Relaxed surfaces of Al6C3N2 (R-3m)

Miller indices refer to the conventional cell with roughly a = 3.2 Å, c = 39.9 Å. A slab's termination, or an adsorbate's site, needn't be the most stable one. Unless it was free, the lattice is the bulk crystal's, which may come from another functional.

A (0001) slab (Al6C3N2), relaxed in r2SCAN+rVV10:
11
Lattice="3.3199 0 0 -1.66 2.8751 0 0 0 24.3402" pbc="T T F"
N 0 0 6.926
Al 1.66 0.958 7.062
Al 0 0 8.949
C 1.66 0.958 9.262
Al 1.66 0.958 11.176
C 0 0 12.17
Al 0 1.917 13.164
C 0 1.917 15.078
Al 0 0 15.391
Al 0 1.917 17.278
N 0 0 17.414
